Relaxed structures from a DFT study of a Si dangling bond (backed by three C) near the interface of SiO2 on the polar faces of 4H-SiC

They can include metastable forms and reference structures, such as a clean host or a free molecule. Learned potentials proposed many of the starting structures, and made any amorphous part.

A reaction's end (C91H9O63Si120, charge +1), relaxed in r2SCAN:
283
Lattice="11.0972 0 0 -0.4268 11.089 0 -0.8096 0.6209 25.9901" pbc="T T T"
C 4.062 4.632 0.498
C 4.931 1.631 0.639
C 3.171 7.624 0.62
C 7.959 1.039 0.727
C 0.972 5.299 0.719
C 6.158 6.861 0.693
C 8.276 9.024 0.696
C 2.317 10.558 0.749
C 10.85 0.109 0.755
C 1.885 2.38 0.751
C 10.012 3.049 0.775
C 7.032 3.888 0.77
C 9.183 6.064 0.807
C 0.183 8.287 0.795
C 5.303 9.814 0.776
Si 3.625 2.896 1.224
Si 2.754 5.851 1.16
Si 6.595 2.173 1.338
Si 5.738 5.128 1.285
Si 7.854 7.319 1.344
Si 4.878 8.083 1.324
Si 1.895 8.816 1.333
Si 7.033 10.319 1.26
Si 1.458 0.659 1.369
Si 0.604 3.577 1.372
Si 8.737 4.315 1.381
Si -0.225 6.583 1.426
Si 9.983 9.497 1.369
Si 4.032 11.04 1.352
Si 9.632 1.362 1.484
C 2.751 5.842 3.118
C 6.594 2.149 3.228
C 3.62 2.897 3.156
C 5.729 5.11 3.189
C 7.876 7.317 3.229
C 4.878 8.07 3.211
C 1.905 8.803 3.225
C 7.034 10.31 3.184
C 4.035 11.034 3.234
C 1.468 0.667 3.252
C 9.601 1.386 3.322
C 0.618 3.607 3.254
C 8.735 4.354 3.256
C -0.221 6.57 3.282
C 10 9.519 3.252
Si 3.185 1.177 3.846
Si 5.31 3.385 3.833
Si 2.341 4.124 3.81
Si 7.438 5.593 3.846
Si 4.449 6.339 3.814
Si 1.497 7.07 3.841
Si 6.592 8.569 3.827
Si 6.171 0.427 3.851
Si 0.21 1.894 3.909
Si 8.298 2.631 3.88
Si 10.445 4.842 3.882
Si 9.582 7.802 3.88
Si 3.607 9.305 3.855
Si 0.619 10.025 3.87
Si 8.726 10.749 3.888
C 6.171 0.417 5.749
C 5.314 3.38 5.739
C 2.343 4.125 5.728
C 7.443 5.595 5.742
C 4.455 6.342 5.724
C 1.494 7.072 5.742
C 6.591 8.565 5.732
C 3.185 1.172 5.754
C 0.201 1.897 5.788
C 8.298 2.631 5.765
C 10.443 4.849 5.765
C 9.585 7.806 5.767
C 3.608 9.303 5.755
C 0.622 10.029 5.769
C 8.725 10.754 5.774
Si 1.482 0.668 6.393
Si 9.579 1.395 6.378
Si 6.587 2.138 6.369
Si 3.614 2.893 6.376
Si 0.64 3.628 6.372
Si 8.728 4.361 6.366
Si 5.731 5.111 6.354
Si 2.763 5.843 6.372
Si -0.216 6.577 6.364
Si 7.865 7.327 6.357
Si 4.886 8.066 6.362
Si 1.908 8.797 6.38
Si 10.011 9.531 6.39
Si 7.016 10.277 6.387
Si 4.038 11.026 6.38
C 5.729 5.114 8.245
C -0.212 6.583 8.247
C 7.863 7.334 8.241
C 1.48 0.672 8.289
C 9.578 1.393 8.257
C 6.583 2.13 8.259
C 3.615 2.888 8.283
C 0.645 3.63 8.257
C 8.732 4.36 8.25
C 2.76 5.843 8.278
C 4.888 8.065 8.266
C 1.908 8.798 8.278
C 10.012 9.537 8.282
C 7.016 10.281 8.287
C 4.037 11.022 8.285
Si 10.04 3.109 8.847
Si 6.994 3.861 8.837
Si 9.163 6.116 8.826
Si 7.875 0.92 8.911
Si 4.885 1.655 8.929
Si 1.911 2.404 8.916
Si 4.036 4.611 8.911
Si 1.053 5.348 8.905
Si 6.166 6.834 8.887
Si 3.191 7.566 8.907
Si 0.197 8.302 8.894
Si 8.298 9.048 8.901
Si 5.311 9.785 8.915
Si 2.333 10.526 8.905
Si -0.663 11.269 8.902
C 10.051 3.098 10.715
C 6.985 3.852 10.695
C 9.162 6.123 10.682
C 7.878 0.925 10.829
C 1.909 2.414 10.83
C 4.041 4.613 10.826
C 1.052 5.345 10.823
C 6.168 6.834 10.798
C 3.196 7.568 10.825
C 0.193 8.297 10.793
C 8.298 9.049 10.806
C 5.312 9.786 10.833
C 2.328 10.527 10.802
C -0.666 11.278 10.802
C 4.883 1.656 10.868
Si 8.733 4.358 11.109
Si 1.474 0.682 11.4
Si 9.586 1.429 11.45
Si 5.772 5.095 11.396
Si -0.258 6.562 11.398
Si 7.886 7.303 11.397
Si 1.897 8.799 11.397
Si 10.015 9.547 11.395
Si 7.025 10.284 11.445
Si 6.609 2.167 11.452
Si 3.603 2.907 11.493
Si 0.603 3.623 11.454
Si 2.765 5.841 11.452
Si 4.902 8.062 11.458
Si 4.024 11.007 11.461
C 8.739 4.343 12.836
C 1.481 0.685 13.269
C 5.816 5.086 13.285
C -0.284 6.535 13.309
C 7.904 7.276 13.302
C 1.882 8.794 13.287
C 10.022 9.563 13.279
C 7.024 10.282 13.343
C 9.582 1.455 13.437
C 6.621 2.179 13.393
C 0.565 3.624 13.419
C 2.783 5.856 13.366
C 4.022 10.993 13.405
C 3.587 2.928 13.463
C 4.919 8.054 13.452
Si 7.639 5.441 13.816
Si 0.622 10.057 13.847
Si 8.356 2.884 13.895
Si 10.194 4.792 13.866
Si 4.547 6.284 13.944
Si 1.42 7.059 13.895
Si 9.601 7.816 13.866
Si 3.569 9.236 13.937
Si 8.732 10.785 13.943
Si 6.181 0.435 13.978
Si 3.166 1.169 13.962
Si 0.219 1.873 13.989
Si 5.352 3.415 13.972
Si 2.245 4.192 14.046
Si 6.678 8.534 13.987
C 8.721 4.409 15.165
H 1.28 7.148 15.348
O 9.556 7.958 15.499
O 0.829 10.18 15.535
O 6.044 0.421 15.595
O 2.971 1.065 15.604
O 5.511 3.62 15.605
O 4.754 6.152 15.581
O 7 8.576 15.621
O 8.762 10.525 15.579
O 0.414 1.611 15.657
O 1.985 4.469 15.668
O 3.072 9.008 15.728
H 2.132 9.447 15.706
Si 1.558 0.581 16.245
Si 8.501 9.016 16.155
H 8.702 4.447 16.252
Si 5.176 4.897 16.542
H 10.367 1.734 17.085
Si 2.384 5.065 17.125
Si 6.225 0.764 17.154
O 2.429 6.697 17.165
O 7.456 1.794 17.307
Si 3.049 8.17 17.265
O 3.871 4.526 17.425
O 4.885 1.467 17.749
O 6.258 5.278 17.671
O 4.574 8.206 17.704
O 8.765 8.968 17.722
O 1.253 11.469 17.832
O 6.091 10.424 17.882
O 10.015 1.528 17.961
O 2.065 9.06 18.164
O 1.479 4.515 18.338
Si 8.605 2.158 18.393
O 8.723 3.78 18.515
Si 5.589 9.081 18.63
O 8.95 6.488 18.705
Si 8.391 7.991 18.954
O 6.773 8.069 19.039
Si 1.456 10.33 19.003
Si 4.558 2.205 19.164
O 2.991 2.572 19.306
Si 5.885 5.031 19.275
O 5.486 3.477 19.437
Si 8.71 5.079 19.489
Si 1.872 3.666 19.686
H 4.833 5.93 19.741
O 0.026 10.042 19.661
O 8.15 1.455 19.777
O 4.779 9.518 19.939
O 7.235 5.231 20.143
O 0.521 2.96 20.229
O 2.482 10.676 20.215
O 4.981 1.13 20.284
O 9.025 8.597 20.294
O 9.82 4.87 20.635
Si 4.052 10.745 20.685
Si 10.066 9.702 20.845
O 2.422 4.645 20.88
Si 8.649 1.179 21.288
Si -0.523 3.6 21.313
O 9.234 10.999 21.329
O 9.492 2.493 21.734
O 1.051 6.703 21.75
O -0.231 9.031 22.077
O 7.33 0.938 22.209
Si 1.647 5.252 22.183
O 4.543 10.628 22.217
O 0.405 4.223 22.506
Si 0.194 7.639 22.761
Si 5.618 11.513 23.076
O 9.964 6.798 23.197
O 2.535 5.514 23.506
O 5.192 1.553 23.816
O 1.145 7.919 24.045
O 8.833 4.461 24.091
O 4.113 3.7 24.216
O 9.761 2.03 24.31
O 5.083 5.99 24.305
O 3.938 8.184 24.262
O 6.678 8.247 24.27
O 2.389 10.12 24.325
O 8.709 10.373 24.325
O 6.163 10.655 24.314
O -0.003 11.233 24.324
O 2.607 1.591 24.363
Si 9.588 5.878 24.468
Si 3.684 5.175 24.604
Si 4.065 2.204 24.746
Si 5.323 7.513 24.814
Si 2.445 8.565 24.761
Si 7.319 9.666 24.834
Si 1.496 11.319 24.897
Si 9.631 11.624 24.881
Si 8.795 3.122 25.037
O 7.438 2.143 25.316
O -0.093 5.666 25.278
O 8.547 6.765 25.348
H 0.994 3.012 25.646
H 6.255 4.497 25.665
H -0.646 8.861 25.69
H 4.459 10.445 25.673

A reaction's end (C91H9O63Si120, charge +1), relaxed in r2SCAN:
283
Lattice="11.0972 0 0 -0.4268 11.089 0 -0.8096 0.6209 25.9901" pbc="T T T"
C 4.064 4.634 0.504
C 4.932 1.635 0.638
C 3.172 7.625 0.618
C 7.961 1.041 0.726
C 0.973 5.302 0.718
C 6.159 6.863 0.692
C 8.277 9.027 0.694
C 2.318 10.56 0.748
C 10.851 0.112 0.753
C 1.887 2.382 0.751
C 10.014 3.052 0.775
C 7.034 3.89 0.769
C 9.184 6.067 0.806
C 0.184 8.289 0.793
C 5.303 9.816 0.775
Si 3.627 2.898 1.226
Si 2.755 5.854 1.161
Si 6.596 2.175 1.337
Si 5.741 5.131 1.288
Si 7.855 7.321 1.343
Si 4.878 8.085 1.323
Si 1.896 8.818 1.331
Si 7.034 10.321 1.259
Si 1.46 0.661 1.368
Si 0.606 3.579 1.372
Si 8.738 4.318 1.38
Si -0.224 6.586 1.425
Si 9.984 9.499 1.367
Si 4.033 11.042 1.351
Si 9.633 1.365 1.483
C 2.751 5.844 3.119
C 6.595 2.151 3.227
C 3.621 2.898 3.156
C 5.73 5.112 3.19
C 7.876 7.319 3.228
C 4.879 8.072 3.21
C 1.906 8.805 3.223
C 7.035 10.312 3.183
C 4.035 11.036 3.233
C 1.469 0.668 3.251
C 9.602 1.388 3.321
C 0.62 3.61 3.253
C 8.736 4.356 3.255
C -0.221 6.572 3.281
C 10.001 9.521 3.251
Si 6.172 0.429 3.85
Si 3.185 1.178 3.846
Si 5.311 3.387 3.832
Si 2.341 4.126 3.81
Si 7.439 5.595 3.845
Si 4.449 6.341 3.814
Si 1.497 7.072 3.841
Si 6.592 8.571 3.827
Si 0.211 1.896 3.909
Si 8.299 2.632 3.879
Si 10.446 4.844 3.881
Si 9.582 7.805 3.878
Si 3.607 9.307 3.854
Si 0.62 10.026 3.869
Si 8.727 10.751 3.887
C 6.17 0.418 5.748
C 5.314 3.381 5.738
C 2.344 4.126 5.728
C 7.443 5.596 5.741
C 4.455 6.344 5.723
C 1.494 7.074 5.742
C 6.59 8.566 5.732
C 3.185 1.173 5.754
C 0.202 1.898 5.788
C 8.298 2.632 5.764
C 10.443 4.85 5.764
C 9.585 7.808 5.765
C 3.608 9.304 5.754
C 0.623 10.03 5.769
C 8.725 10.755 5.772
Si 1.482 0.669 6.393
Si 9.58 1.396 6.377
Si 6.587 2.138 6.368
Si 3.614 2.894 6.375
Si 0.64 3.63 6.371
Si 8.728 4.362 6.364
Si 5.73 5.112 6.352
Si 2.764 5.845 6.372
Si -0.216 6.58 6.363
Si 7.865 7.329 6.355
Si 4.885 8.068 6.363
Si 1.908 8.799 6.381
Si 10.011 9.533 6.39
Si 7.016 10.279 6.386
Si 4.038 11.027 6.38
C 8.731 4.36 8.248
C 5.728 5.114 8.243
C -0.212 6.585 8.246
C 7.863 7.335 8.237
C 1.48 0.672 8.289
C 9.578 1.394 8.255
C 6.583 2.13 8.258
C 3.615 2.889 8.283
C 0.644 3.631 8.257
C 2.76 5.845 8.279
C 4.886 8.066 8.267
C 1.908 8.799 8.28
C 10.012 9.538 8.28
C 7.015 10.282 8.285
C 4.036 11.022 8.285
Si 10.038 3.109 8.842
Si 6.993 3.861 8.834
Si 9.162 6.117 8.823
Si 7.876 0.92 8.91
Si 4.886 1.653 8.929
Si 1.911 2.402 8.912
Si 4.035 4.613 8.909
Si 1.053 5.351 8.901
Si 6.165 6.835 8.885
Si 3.189 7.568 8.914
Si 0.198 8.305 8.897
Si 8.297 9.049 8.899
Si 5.31 9.786 8.917
Si 2.333 10.525 8.911
Si -0.663 11.269 8.902
C 10.048 3.098 10.712
C 6.983 3.852 10.691
C 9.161 6.123 10.678
C 7.88 0.925 10.83
C 1.909 2.412 10.827
C 4.038 4.614 10.83
C 1.052 5.349 10.822
C 6.166 6.833 10.79
C 3.191 7.57 10.836
C 0.193 8.3 10.795
C 8.296 9.049 10.801
C 5.311 9.786 10.829
C 2.328 10.526 10.807
C -0.667 11.278 10.802
C 4.884 1.651 10.868
Si 8.729 4.359 11.103
Si 1.473 0.676 11.405
Si 0.601 3.625 11.429
Si 5.774 5.098 11.391
Si -0.261 6.569 11.394
Si 7.881 7.305 11.391
Si 1.892 8.804 11.425
Si 10.012 9.547 11.398
Si 7.021 10.282 11.443
Si 9.588 1.427 11.45
Si 6.609 2.167 11.451
Si 3.607 2.899 11.475
Si 2.763 5.847 11.451
Si 4.904 8.064 11.467
Si 4.024 10.998 11.476
C 8.735 4.341 12.831
C 1.48 0.683 13.271
C 5.816 5.085 13.281
C -0.289 6.541 13.303
C 7.899 7.276 13.294
C 1.873 8.802 13.311
C 10.014 9.565 13.274
C 7.021 10.284 13.338
C 9.589 1.457 13.45
C 6.623 2.178 13.392
C 0.563 3.632 13.404
C 2.779 5.861 13.402
C 4.917 8.058 13.42
C 4.023 10.981 13.403
C 3.592 2.915 13.464
Si 10.185 4.81 13.849
Si 7.638 5.447 13.807
Si 8.357 2.884 13.895
Si 2.261 4.172 13.926
Si 4.567 6.306 13.94
Si 1.403 7.085 13.911
Si 9.591 7.824 13.859
Si 0.608 10.056 13.895
Si 8.727 10.779 13.944
Si 6.171 0.429 13.976
Si 3.171 1.136 13.963
Si 0.231 1.877 13.98
Si 5.363 3.416 13.969
Si 6.663 8.533 13.977
Si 3.556 9.221 14.038
C 8.726 4.413 15.16
H 1.237 7.133 15.36
O 9.541 7.956 15.491
O 0.638 10.268 15.544
O 6.048 0.434 15.592
O 2.982 1.035 15.602
O 5.513 3.622 15.605
O 4.781 6.163 15.575
O 6.988 8.569 15.611
O 8.735 10.528 15.579
O 0.514 1.78 15.674
O 3.312 8.953 15.661
O 1.841 4.378 15.764
H 1.29 3.59 15.995
Si 8.486 9.015 16.149
Si 1.557 0.57 16.241
H 8.709 4.459 16.247
Si 5.196 4.911 16.529
H 10.33 1.713 17.057
O 2.43 6.757 17.096
Si 3.076 8.275 17.123
Si 6.214 0.745 17.155
Si 2.404 5.175 17.236
O 7.44 1.784 17.32
O 3.856 4.541 17.376
O 6.254 5.281 17.678
O 8.754 8.962 17.715
O 1.669 0.437 17.838
O 4.876 1.456 17.755
O 4.53 8.171 17.797
O 10.008 1.537 17.949
O 6.067 10.401 17.873
O 2.071 9.112 18.069
Si 8.593 2.153 18.394
O 1.491 4.577 18.402
O 8.716 3.776 18.522
Si 5.573 9.062 18.649
O 8.946 6.482 18.709
Si 8.387 7.989 18.951
O 6.772 8.056 19.045
Si 1.469 10.336 18.956
Si 4.556 2.2 19.164
O 2.989 2.593 19.29
Si 5.883 5.035 19.283
O 5.472 3.483 19.421
Si 8.705 5.076 19.496
O 0.045 10.035 19.637
Si 1.882 3.667 19.732
H 4.823 5.926 19.747
O 8.152 1.449 19.779
O 4.836 9.539 19.988
O 0.52 2.967 20.24
O 7.231 5.225 20.154
O 2.498 10.666 20.179
O 4.968 1.147 20.303
O 9.036 8.598 20.284
O 9.815 4.867 20.642
Si 4.052 10.751 20.691
Si 10.085 9.702 20.821
O 2.439 4.628 20.927
Si 8.653 1.165 21.288
Si -0.532 3.6 21.326
O 9.253 10.999 21.313
O 9.487 2.487 21.737
O 1.05 6.692 21.754
O -0.218 9.03 22.059
O 7.333 0.919 22.205
Si 1.641 5.25 22.212
O 4.513 10.652 22.236
O 0.397 4.22 22.52
Si 0.195 7.643 22.756
Si 5.613 11.517 23.078
O 9.963 6.804 23.195
O 2.52 5.524 23.535
O 5.211 1.573 23.822
O 1.143 7.925 24.04
O 8.836 4.464 24.089
O 4.103 3.704 24.213
O 9.766 2.035 24.309
O 5.082 5.991 24.306
O 3.938 8.184 24.26
O 6.678 8.249 24.268
O 2.391 10.12 24.325
O 8.707 10.379 24.322
O 6.158 10.655 24.315
O -0.001 11.237 24.321
O 2.616 1.588 24.357
Si 9.588 5.883 24.466
Si 3.684 5.179 24.616
Si 4.069 2.209 24.745
Si 5.323 7.515 24.813
Si 2.445 8.565 24.759
Si 7.318 9.67 24.832
Si 1.498 11.321 24.895
Si 9.633 11.627 24.879
Si 8.799 3.126 25.037
O 7.445 2.143 25.316
O -0.093 5.671 25.277
O 8.546 6.767 25.347
H 0.997 3.014 25.645
H 6.256 4.5 25.665
H -0.645 8.863 25.688
H 4.459 10.446 25.673

A reaction's end (C91H9O63Si120, charge +1), relaxed in r2SCAN:
283
Lattice="11.0972 0 0 -0.4268 11.089 0 -0.8096 0.6209 25.9901" pbc="T T T"
C 4.061 4.634 0.501
C 4.93 1.633 0.64
C 3.17 7.624 0.621
C 7.959 1.04 0.729
C 0.971 5.3 0.719
C 6.157 6.863 0.694
C 8.275 9.026 0.696
C 2.316 10.559 0.749
C 10.849 0.111 0.754
C 1.885 2.381 0.751
C 10.011 3.05 0.776
C 7.031 3.889 0.771
C 9.182 6.065 0.807
C 0.182 8.288 0.795
C 5.302 9.815 0.776
Si 3.625 2.897 1.225
Si 2.753 5.852 1.16
Si 6.594 2.174 1.339
Si 5.738 5.13 1.286
Si 7.853 7.32 1.343
Si 4.876 8.084 1.324
Si 1.895 8.817 1.332
Si 7.032 10.32 1.26
Si 1.458 0.66 1.368
Si 0.604 3.578 1.373
Si 8.736 4.316 1.381
Si -0.226 6.584 1.425
Si 9.982 9.499 1.367
Si 4.031 11.042 1.352
Si 9.632 1.364 1.484
C 2.749 5.843 3.12
C 6.592 2.151 3.229
C 3.618 2.898 3.157
C 5.727 5.111 3.19
C 7.874 7.318 3.229
C 4.876 8.071 3.211
C 1.903 8.805 3.225
C 7.032 10.311 3.185
C 4.032 11.036 3.235
C 1.467 0.668 3.253
C 9.6 1.387 3.323
C 0.617 3.608 3.255
C 8.734 4.356 3.257
C -0.223 6.571 3.282
C 9.998 9.521 3.252
Si 3.183 1.178 3.846
Si 5.308 3.386 3.833
Si 2.339 4.125 3.811
Si 7.436 5.594 3.846
Si 4.447 6.341 3.814
Si 1.495 7.072 3.841
Si 6.59 8.571 3.827
Si 6.169 0.428 3.851
Si 0.208 1.895 3.91
Si 8.296 2.632 3.88
Si 10.443 4.843 3.882
Si 9.58 7.804 3.878
Si 3.605 9.307 3.855
Si 0.617 10.026 3.869
Si 8.724 10.751 3.888
C 6.167 0.418 5.75
C 5.31 3.381 5.74
C 2.341 4.126 5.73
C 7.439 5.596 5.743
C 4.452 6.344 5.725
C 1.491 7.074 5.744
C 6.588 8.566 5.732
C 3.182 1.174 5.756
C 0.198 1.897 5.79
C 8.294 2.632 5.766
C 10.44 4.85 5.766
C 9.582 7.808 5.766
C 3.605 9.305 5.755
C 0.619 10.03 5.77
C 8.722 10.756 5.774
Si 1.479 0.67 6.394
Si 9.576 1.396 6.378
Si 6.583 2.139 6.37
Si 3.611 2.894 6.378
Si 0.637 3.629 6.372
Si 8.725 4.361 6.365
Si 5.727 5.111 6.354
Si 2.76 5.845 6.372
Si -0.219 6.579 6.362
Si 7.862 7.328 6.355
Si 4.882 8.068 6.362
Si 1.905 8.799 6.379
Si 10.008 9.533 6.389
Si 7.013 10.279 6.387
Si 4.034 11.027 6.381
C 5.723 5.114 8.246
C -0.216 6.584 8.247
C 7.859 7.335 8.238
C 1.477 0.673 8.292
C 9.574 1.395 8.257
C 6.578 2.13 8.26
C 3.611 2.889 8.287
C 0.641 3.63 8.259
C 8.728 4.36 8.251
C 2.757 5.845 8.281
C 4.884 8.068 8.265
C 1.904 8.8 8.279
C 10.008 9.539 8.281
C 7.011 10.283 8.285
C 4.032 11.024 8.287
Si 10.035 3.109 8.847
Si 6.989 3.861 8.836
Si 9.158 6.116 8.822
Si 7.871 0.921 8.912
Si 4.88 1.656 8.935
Si 1.907 2.404 8.92
Si 4.031 4.612 8.913
Si 1.05 5.348 8.9
Si 6.161 6.834 8.884
Si 3.187 7.57 8.907
Si 0.194 8.305 8.891
Si 8.292 9.05 8.897
Si 5.307 9.788 8.916
Si 2.329 10.527 8.909
Si -0.667 11.271 8.902
C 10.047 3.099 10.716
C 6.98 3.853 10.694
C 9.155 6.122 10.681
C 7.874 0.927 10.83
C 1.904 2.413 10.835
C 4.034 4.613 10.837
C 1.047 5.346 10.825
C 6.161 6.834 10.79
C 3.19 7.573 10.828
C 0.189 8.3 10.793
C 8.291 9.05 10.799
C 5.306 9.789 10.829
C 2.324 10.53 10.81
C -0.672 11.28 10.801
C 4.875 1.656 10.874
Si 8.727 4.354 11.108
Si 1.466 0.681 11.411
Si 5.771 5.097 11.395
Si 2.762 5.847 11.436
Si -0.267 6.564 11.374
Si 7.875 7.306 11.388
Si 1.893 8.808 11.4
Si 10.005 9.552 11.392
Si 7.017 10.285 11.443
Si 9.582 1.429 11.454
Si 6.601 2.168 11.455
Si 3.596 2.902 11.505
Si 0.598 3.62 11.457
Si 4.903 8.068 11.464
Si 4.021 11.003 11.48
C 8.734 4.343 12.836
C 1.473 0.68 13.273
C 5.811 5.085 13.28
C -0.289 6.537 13.317
C 7.897 7.273 13.29
C 1.873 8.8 13.316
C 10.009 9.566 13.267
C 7.017 10.284 13.337
C 9.579 1.456 13.442
C 6.613 2.181 13.395
C 0.559 3.626 13.42
C 2.777 5.865 13.402
C 4.92 8.063 13.416
C 4.014 10.984 13.407
C 3.576 2.926 13.479
Si 1.422 7.074 13.714
Si 7.633 5.441 13.812
Si 9.577 7.834 13.845
Si 8.348 2.88 13.895
Si 10.186 4.777 13.868
Si 4.575 6.313 13.944
Si 0.599 10.063 13.893
Si 8.721 10.785 13.943
Si 6.166 0.432 13.976
Si 3.159 1.148 13.976
Si 0.218 1.871 14.007
Si 5.345 3.417 13.979
Si 6.666 8.535 13.976
Si 3.572 9.228 14.044
Si 2.234 4.178 14.063
C 8.715 4.412 15.166
H 0.69 7.354 15.348
O 9.562 7.953 15.482
O 0.669 10.204 15.541
O 6.049 0.428 15.59
O 2.955 1.021 15.606
O 5.508 3.635 15.611
O 4.813 6.181 15.569
O 7.005 8.557 15.607
O 8.741 10.518 15.574
O 0.431 1.655 15.667
O 1.965 4.492 15.677
H 1.366 7.116 15.674
O 3.313 8.949 15.66
Si 1.531 0.54 16.24
Si 8.497 9.011 16.15
H 8.698 4.452 16.252
Si 5.207 4.929 16.539
O 2.419 6.767 16.978
H 10.397 1.75 17.113
Si 2.403 5.128 17.112
Si 3.102 8.265 17.13
Si 6.223 0.739 17.155
O 7.451 1.775 17.314
O 3.887 4.605 17.418
O 6.291 5.29 17.669
O 8.773 8.946 17.712
O 4.884 1.439 17.755
O 4.552 8.153 17.798
O 1.232 11.486 17.835
O 6.084 10.386 17.856
O 10.011 1.511 17.966
O 2.089 9.084 18.082
Si 8.602 2.144 18.394
O 1.513 4.626 18.354
O 8.728 3.767 18.514
Si 5.59 9.058 18.648
O 8.96 6.471 18.694
Si 8.402 7.975 18.951
O 6.788 8.056 19.048
Si 1.476 10.315 18.961
Si 4.558 2.211 19.151
O 2.998 2.62 19.256
Si 5.9 5.033 19.269
O 5.502 3.476 19.398
Si 8.717 5.067 19.487
O 0.057 10.003 19.648
Si 1.894 3.714 19.671
H 4.845 5.924 19.742
O 8.143 1.446 19.779
O 4.847 9.554 19.975
O 7.245 5.223 20.146
O 0.539 2.999 20.192
O 2.504 10.657 20.18
O 4.955 1.164 20.305
O 9.052 8.574 20.286
O 9.82 4.866 20.639
Si 4.058 10.761 20.685
Si 10.089 9.687 20.827
O 2.449 4.655 20.892
Si 8.664 1.164 21.281
Si -0.506 3.598 21.297
O 9.247 10.982 21.303
O 9.528 2.471 21.716
O 1.052 6.699 21.751
O -0.224 9.03 22.079
O 7.349 0.932 22.214
Si 1.655 5.253 22.186
O 4.529 10.655 22.228
O 0.42 4.213 22.498
Si 0.196 7.637 22.76
Si 5.624 11.522 23.075
O 9.965 6.796 23.196
O 2.532 5.522 23.516
O 5.214 1.57 23.825
O 1.143 7.914 24.048
O 8.832 4.461 24.091
O 4.105 3.702 24.217
O 9.761 2.032 24.308
O 5.084 5.989 24.309
O 3.938 8.182 24.263
O 6.678 8.247 24.272
O 2.387 10.116 24.326
O 8.709 10.374 24.326
O 6.162 10.656 24.314
O -0.002 11.238 24.324
O 2.618 1.585 24.36
Si 9.588 5.878 24.467
Si 3.683 5.178 24.608
Si 4.071 2.206 24.745
Si 5.323 7.514 24.815
Si 2.443 8.561 24.761
Si 7.319 9.669 24.833
Si 1.498 11.319 24.895
Si 9.631 11.626 24.879
Si 8.795 3.123 25.038
O 7.442 2.142 25.32
O -0.095 5.664 25.28
O 8.547 6.766 25.349
H 0.994 3.014 25.646
H 6.253 4.498 25.666
H -0.647 8.862 25.69
H 4.458 10.446 25.673
